Relaxed point defects in TiGe4O10 (P-1)

Each is one defect in a periodic cell, named by the atoms that it adds and removes. Nearby atoms may have rearranged, and its site needn't be the most stable one. Unless it was free, the lattice is the bulk crystal's, which may come from another functional.

Al in place of one Ge atom (AlGe31O80Ti8, charge -1), relaxed in r2SCAN:
120
Lattice="8.8907 5.2864 0.0536 8.9001 -5.3207 -0.0779 0.0058 2.7432 -12.0952" pbc="T T T"
Ge 8.897 8.027 -12.039
O 7.581 -1.439 -11.409
O 3.568 1.22 -11.401
O 8.019 1.221 -11.418
O 12.464 1.207 -11.417
O 3.123 3.872 -11.341
O 7.571 3.868 -11.347
O 12.025 3.852 -11.348
O 8.009 6.518 -11.341
O 5.858 -0.012 -10.453
O 10.301 -0.02 -10.463
O 0.883 2.68 -10.423
O 5.332 2.676 -10.438
O 9.783 2.668 -10.448
O 14.231 2.657 -10.445
O 5.846 5.293 -10.392
O 10.298 5.279 -10.39
Ge 6.684 -1.53 -9.726
Ge 11.123 -1.54 -9.737
Ti 4.458 1.133 -9.678
Ti 8.898 1.132 -9.695
Ti 13.342 1.114 -9.693
Ge 6.676 3.778 -9.666
Ge 11.126 3.762 -9.665
Ti 8.891 6.411 -9.614
O 8.024 -0.435 -8.953
O 12.468 -0.446 -8.96
O 11.945 2.25 -8.919
O 16.393 2.242 -8.929
O 3.048 2.27 -8.916
O 7.495 2.261 -8.93
O 8.017 4.864 -8.877
O 12.471 4.859 -8.889
O 10.229 -1.62 -8.054
O 5.787 -1.611 -8.044
O 5.333 1.039 -7.968
O 9.771 1.021 -7.98
O 14.222 1.013 -7.982
O 5.773 3.693 -7.988
O 10.231 3.681 -7.987
O 9.765 6.321 -7.903
Ge 4.458 -0.48 -7.272
Ge 8.892 -0.492 -7.283
Ge 13.343 -0.507 -7.289
Ge 2.207 2.192 -7.234
Ge 6.685 2.211 -7.224
Ge 11.098 2.18 -7.223
Ge 15.554 2.164 -7.244
Ge 8.893 4.786 -7.186
O 8.027 -2.008 -6.568
O 7.539 0.642 -6.552
O 12 0.632 -6.56
O 3.101 0.659 -6.545
O 3.572 3.304 -6.5
O 8.021 3.293 -6.497
O 12.481 3.293 -6.507
O 7.536 5.949 -6.479
O 10.258 -3.234 -5.641
O 5.336 -0.575 -5.611
O 9.773 -0.589 -5.624
O 14.219 -0.6 -5.628
O 14.704 2.05 -5.574
O 5.796 2.069 -5.569
O 10.26 2.06 -5.573
O 9.771 4.713 -5.547
Ge 8.905 -2.095 -4.904
Ge 2.215 0.519 -4.886
Ge 6.705 0.548 -4.867
Ge 11.131 0.545 -4.89
Ge 15.597 0.495 -4.881
Ge 4.444 3.213 -4.833
Al 8.9 3.21 -4.842
Ge 13.355 3.205 -4.84
O 8.032 -3.613 -4.212
O 12.48 1.685 -4.152
O 7.567 -0.979 -4.137
O 12.014 -0.976 -4.147
O 3.563 1.693 -4.148
O 8.02 1.683 -4.148
O 7.559 4.331 -4.063
O 12.021 4.326 -4.071
O 9.779 -2.156 -3.237
O 5.338 -2.145 -3.225
O 14.736 0.448 -3.201
O 1.405 0.47 -3.182
O 5.841 0.453 -3.194
O 10.303 0.45 -3.205
O 5.314 3.152 -3.164
O 9.779 3.15 -3.166
Ti 8.905 -3.723 -2.501
Ge 11.119 -1.058 -2.463
Ti 8.899 1.633 -2.491
Ge 6.686 -1.046 -2.445
Ti 4.438 1.588 -2.438
Ti 13.349 1.586 -2.439
Ge 6.675 4.247 -2.407
Ge 11.102 4.226 -2.397
O 7.502 -2.573 -1.723
O 11.945 -2.579 -1.734
O 3.557 0.049 -1.672
O 12.461 0.039 -1.685
O 16.909 0.031 -1.685
O 8.015 0.053 -1.686
O 7.489 2.736 -1.66
O 11.95 2.725 -1.658
O 9.783 -3.808 -0.772
O 10.224 -1.153 -0.778
O 14.669 -1.16 -0.785
O 5.774 -1.145 -0.766
O 5.324 1.503 -0.707
O 9.779 1.499 -0.714
O 14.23 1.488 -0.71
O 10.22 4.153 -0.699
Ge 11.119 -2.671 -0.053
Ge 6.676 -2.662 -0.043
Ge 4.441 -0.012 -0.01
Ge 8.895 -0.002 -0.034
Ge 13.347 -0.026 -0.022
Ge 6.665 2.64 0.015
Ge 11.108 2.622 0.015

Al in place of one Ge atom (AlGe31O80Ti8, charge +1), loosely relaxed in r2SCAN:
120
Lattice="8.8907 5.2864 0.0536 8.9001 -5.3207 -0.0779 0.0058 2.7432 -12.0952" pbc="T T T"
Al 8.861 -2.335 -12.085
Ge 6.644 0.096 -12.132
Ge 13.357 2.71 -12.111
Ge 11.082 5.289 -12.009
O 8.395 6.443 -11.585
O 7.506 -1.414 -11.395
O 3.474 1.237 -11.398
O 8.005 1.203 -11.406
O 12.495 1.189 -11.426
O 7.568 3.84 -11.375
O 12.016 3.823 -11.331
O 3.12 3.878 -11.334
O 10.317 0.009 -10.457
O 5.817 0.024 -10.449
O 5.313 2.702 -10.441
O 9.776 2.664 -10.431
O 14.211 2.686 -10.436
O 0.86 2.761 -10.385
O 5.968 5.366 -10.43
O 10.311 5.252 -10.316
Ge 6.664 -1.493 -9.721
Ge 11.133 -1.505 -9.721
Ti 8.906 1.131 -9.678
Ti 13.366 1.13 -9.701
Ti 4.447 1.162 -9.675
Ge 6.706 3.799 -9.666
Ge 11.138 3.74 -9.633
Ti 9.018 6.504 -9.547
O 12.509 -0.44 -8.97
O 16.394 2.233 -8.991
O 8.023 -0.431 -8.947
O 11.953 2.228 -8.919
O 3.042 2.288 -8.908
O 7.497 2.271 -8.926
O 8.045 4.888 -8.897
O 12.476 4.855 -8.886
O 5.801 -1.613 -8.047
O 10.256 -1.587 -8.026
O 5.318 1.043 -7.968
O 9.769 1.029 -7.961
O 14.242 1.017 -7.99
O 5.796 3.707 -7.987
O 10.238 3.674 -7.966
O 9.787 6.339 -7.877
Ge 4.453 -0.488 -7.286
Ge 8.893 -0.49 -7.274
Ge 13.368 -0.493 -7.292
Ge 15.579 2.161 -7.274
Ge 2.245 2.237 -7.218
Ge 6.657 2.187 -7.244
Ge 11.112 2.168 -7.232
Ge 8.88 4.783 -7.23
O 8.036 -2.013 -6.577
O 3.101 0.671 -6.557
O 12.001 0.636 -6.549
O 7.538 0.65 -6.549
O 3.603 3.323 -6.493
O 8.018 3.29 -6.498
O 12.492 3.275 -6.527
O 7.554 5.949 -6.493
O 10.26 -3.217 -5.65
O 5.343 -0.582 -5.633
O 9.762 -0.578 -5.607
O 14.242 -0.582 -5.623
O 14.723 2.047 -5.591
O 5.809 2.08 -5.562
O 10.261 2.069 -5.561
O 9.763 4.718 -5.564
Ge 8.898 -2.094 -4.89
Ge 6.686 0.536 -4.879
Ge 11.137 0.519 -4.885
Ge 15.611 0.521 -4.893
Ge 2.222 0.572 -4.918
Ge 13.393 3.175 -4.884
Ge 4.472 3.236 -4.828
Ge 8.895 3.207 -4.839
O 8.036 -3.618 -4.212
O 3.566 1.709 -4.16
O 12.056 4.34 -4.179
O 7.551 -0.977 -4.136
O 12.03 -0.971 -4.141
O 8.035 1.683 -4.146
O 12.458 1.703 -4.147
O 7.565 4.333 -4.061
O 9.78 -2.164 -3.239
O 5.295 -2.144 -3.225
O 1.408 0.44 -3.219
O 10.306 0.45 -3.199
O 14.732 0.447 -3.204
O 5.827 0.451 -3.199
O 9.777 3.16 -3.155
O 5.325 3.162 -3.148
Ge 11.214 4.209 -2.595
Ti 8.893 -3.752 -2.464
Ge 6.656 -1.065 -2.456
Ge 11.11 -1.08 -2.468
Ti 13.347 1.55 -2.451
Ti 4.42 1.605 -2.464
Ti 8.902 1.548 -2.433
Ge 6.7 4.271 -2.369
O 7.48 -2.572 -1.718
O 11.966 -2.571 -1.738
O 3.455 0.044 -1.664
O 8.001 0.031 -1.686
O 12.457 0.037 -1.679
O 16.905 0.061 -1.674
O 7.473 2.695 -1.699
O 11.814 2.79 -1.61
O 9.825 -3.801 -0.789
O 10.231 -1.166 -0.775
O 5.732 -1.145 -0.775
O 14.731 -1.165 -0.747
O 9.785 1.421 -0.707
O 5.275 1.463 -0.73
O 14.186 1.502 -0.715
O 9.651 3.871 -0.332
Ge 11.132 -2.672 -0.054
Ge 6.623 2.528 -0.067
Ge 8.897 -0.061 -0.014
Ge 4.391 -0.033 -0.012

Al in place of one Ge atom (AlGe31O80Ti8, atomic moments summing to 0.9 μB), relaxed in r2SCAN:
120
Lattice="8.8907 5.2864 0.0536 8.9001 -5.3207 -0.0779 0.0058 2.7432 -12.0952" pbc="T T T"
Ge 8.907 -2.575 -12.171
O 7.579 -1.437 -11.414
O 3.571 1.222 -11.407
O 8.023 1.222 -11.421
O 12.468 1.208 -11.422
O 7.57 3.869 -11.351
O 12.023 3.855 -11.353
O 3.123 3.874 -11.345
O 8.013 6.52 -11.347
O 5.86 -0.007 -10.454
O 10.305 -0.014 -10.462
O 0.882 2.685 -10.424
O 5.332 2.682 -10.437
O 9.782 2.673 -10.446
O 14.229 2.662 -10.445
O 5.851 5.298 -10.391
O 10.301 5.284 -10.39
Ge 6.685 -1.528 -9.73
Ge 11.125 -1.538 -9.741
Ti 4.457 1.135 -9.683
Ti 8.9 1.133 -9.7
Ti 13.344 1.115 -9.698
Ge 6.678 3.779 -9.669
Ge 11.128 3.764 -9.668
Ti 8.892 6.415 -9.619
O 8.027 -0.436 -8.956
O 12.472 -0.447 -8.962
O 11.944 2.25 -8.924
O 16.391 2.242 -8.933
O 3.047 2.269 -8.919
O 7.495 2.261 -8.931
O 8.021 4.863 -8.879
O 12.472 4.858 -8.891
O 10.234 -1.614 -8.052
O 5.791 -1.606 -8.043
O 5.329 1.043 -7.966
O 9.77 1.026 -7.975
O 14.219 1.018 -7.978
O 5.78 3.699 -7.984
O 10.234 3.687 -7.983
O 9.763 6.326 -7.901
Ge 4.458 -0.48 -7.277
Ge 8.894 -0.492 -7.288
Ge 13.344 -0.505 -7.294
Ge 2.208 2.194 -7.239
Ge 6.682 2.207 -7.232
Ge 11.102 2.18 -7.233
Ge 15.554 2.166 -7.25
Ge 8.893 4.791 -7.193
O 8.032 -2.009 -6.572
O 7.536 0.641 -6.555
O 11.995 0.631 -6.561
O 3.096 0.656 -6.548
O 3.578 3.303 -6.503
O 8.026 3.289 -6.499
O 12.485 3.29 -6.509
O 7.533 5.946 -6.482
O 10.263 -3.227 -5.641
O 5.331 -0.568 -5.611
O 9.769 -0.579 -5.623
O 14.215 -0.592 -5.625
O 5.803 2.077 -5.569
O 10.265 2.069 -5.572
O 14.709 2.059 -5.574
O 9.766 4.721 -5.544
Ge 8.905 -2.092 -4.906
Ge 2.219 0.527 -4.886
Ge 6.704 0.549 -4.869
Ge 11.133 0.545 -4.889
Ge 15.595 0.504 -4.883
Ge 4.445 3.216 -4.835
Al 8.9 3.21 -4.844
Ge 13.356 3.207 -4.841
O 8.036 -3.615 -4.216
O 12.011 -0.978 -4.151
O 3.571 1.694 -4.151
O 8.024 1.683 -4.155
O 12.483 1.684 -4.158
O 7.563 -0.979 -4.141
O 7.556 4.329 -4.07
O 12.016 4.326 -4.076
O 5.335 -2.136 -3.226
O 9.776 -2.146 -3.239
O 1.41 0.478 -3.184
O 5.846 0.461 -3.195
O 10.305 0.46 -3.204
O 14.742 0.455 -3.202
O 5.315 3.162 -3.166
O 9.776 3.161 -3.17
Ti 8.906 -3.713 -2.496
Ge 11.119 -1.053 -2.461
Ti 8.901 1.636 -2.483
Ge 6.687 -1.04 -2.444
Ti 4.439 1.592 -2.433
Ti 13.35 1.593 -2.433
Ge 11.103 4.233 -2.395
Ge 6.673 4.253 -2.402
O 7.5 -2.571 -1.728
O 11.943 -2.577 -1.739
O 12.465 0.04 -1.69
O 16.913 0.032 -1.693
O 3.562 0.051 -1.677
O 8.02 0.054 -1.69
O 7.488 2.738 -1.666
O 11.947 2.727 -1.664
O 9.782 -3.802 -0.772
O 14.673 -1.153 -0.785
O 5.777 -1.138 -0.766
O 10.229 -1.147 -0.778
O 5.324 1.51 -0.706
O 9.777 1.505 -0.715
O 14.227 1.494 -0.711
O 10.222 4.16 -0.701
Ge 11.121 -2.667 -0.052
Ge 6.678 -2.657 -0.043
Ge 4.444 -0.007 -0.009
Ge 8.896 0.001 -0.033
Ge 13.347 -0.022 -0.022
Ge 6.666 2.644 0.016
Ge 11.11 2.628 0.014

One interstitial Al atom (AlGe32O80Ti8, charge +3), loosely relaxed in r2SCAN:
121
Lattice="8.8907 5.2864 0.0536 8.9001 -5.3207 -0.0779 0.0058 2.7432 -12.0952" pbc="T T T"
Ge 11.146 0.227 -12.087
Al 2.221 2.739 -12.097
Ge 8.854 2.714 -12.103
Ge 4.752 2.75 -12.082
O 7.557 -1.386 -11.362
O 7.977 1.222 -11.385
O 12.474 1.272 -11.386
O 3.429 1.424 -11.445
O 7.552 3.865 -11.344
O 12.074 3.881 -11.329
O 3.198 3.97 -11.281
O 7.962 6.507 -11.3
O 1.022 2.655 -10.622
O 5.778 0.002 -10.481
O 10.281 -0.005 -10.459
O 9.79 2.665 -10.463
O 5.386 2.656 -10.399
O 14.267 2.673 -10.449
O 5.814 5.279 -10.4
O 10.304 5.283 -10.428
Ge 6.645 -1.478 -9.679
Ti 8.869 1.179 -9.65
Ti 13.396 1.172 -9.658
Ge 11.109 3.764 -9.659
Ge 11.138 -1.411 -9.611
Ti 4.404 1.128 -9.647
Ge 6.693 3.821 -9.631
Ti 8.951 6.457 -9.581
O 7.983 -0.386 -8.941
O 12.473 -0.379 -8.911
O 3.031 2.322 -8.919
O 7.513 2.308 -8.893
O 11.958 2.275 -8.917
O 16.449 2.299 -8.935
O 8.035 4.918 -8.897
O 12.434 4.88 -8.871
O 10.167 -1.635 -8.058
O 5.765 -1.613 -8.035
O 5.304 1.047 -7.985
O 9.783 1.009 -7.977
O 14.261 1.024 -7.974
O 5.773 3.714 -7.975
O 10.206 3.673 -7.993
O 9.799 6.314 -7.907
Ge 4.432 -0.489 -7.262
Ge 8.861 -0.466 -7.265
Ge 13.356 -0.481 -7.263
Ge 2.22 2.209 -7.214
Ge 6.637 2.206 -7.227
Ge 11.109 2.178 -7.238
Ge 15.584 2.174 -7.243
Ge 8.896 4.801 -7.211
O 8.014 -1.99 -6.56
O 3.103 0.668 -6.533
O 7.517 0.665 -6.545
O 12.006 0.655 -6.539
O 3.557 3.328 -6.495
O 8.002 3.308 -6.503
O 12.457 3.295 -6.495
O 7.569 5.957 -6.477
O 10.24 -3.253 -5.647
O 5.329 -0.593 -5.62
O 9.777 -0.594 -5.63
O 14.232 -0.604 -5.622
O 10.227 2.046 -5.587
O 14.718 2.039 -5.58
O 5.766 2.066 -5.569
O 9.777 4.695 -5.553
Ge 8.907 -2.098 -4.918
Ge 2.223 0.528 -4.887
Ge 6.651 0.528 -4.881
Ge 11.124 0.524 -4.888
Ge 15.599 0.498 -4.895
Ge 8.878 3.182 -4.862
Ge 13.374 3.17 -4.859
Ge 4.439 3.224 -4.836
O 8.04 -3.632 -4.191
O 12.451 1.694 -4.15
O 7.577 -0.973 -4.145
O 12.028 -0.97 -4.132
O 3.177 -0.948 -4.121
O 3.535 1.71 -4.142
O 7.974 1.677 -4.15
O 7.559 4.306 -4.073
O 9.798 -2.177 -3.256
O 5.36 -2.198 -3.237
O 1.413 0.416 -3.183
O 5.784 0.403 -3.19
O 10.278 0.429 -3.207
O 14.718 0.393 -3.233
O 9.762 3.083 -3.215
O 5.297 3.105 -3.149
Ti 8.947 -3.708 -2.525
Ge 6.698 -1.106 -2.499
Ge 11.124 -1.061 -2.466
Ti 8.842 1.534 -2.465
Ti 13.363 1.523 -2.477
Ti 4.384 1.566 -2.469
Ge 11.097 4.116 -2.512
Ge 6.641 4.204 -2.416
O 7.566 -2.585 -1.699
O 11.925 -2.583 -1.697
O 7.967 0.03 -1.678
O 12.444 0.035 -1.662
O 16.845 0.045 -1.73
O 11.952 2.705 -1.668
O 7.519 2.743 -1.648
O 3.417 0.081 -1.481
O 5.784 -1.197 -0.817
O 10.159 -1.181 -0.797
O 14.681 -1.162 -0.781
O 10.136 4.051 -0.768
O 9.909 -4.014 -0.734
O 9.762 1.429 -0.738
O 5.368 1.515 -0.748
O 14.254 1.481 -0.74
Ge 6.667 -2.663 -0.043
Ge 17.473 -0.051 -0.046
Ge 13.379 -0.011 -0.024
Ge 11.092 2.478 -0.036
Ge 6.663 2.64 0.023
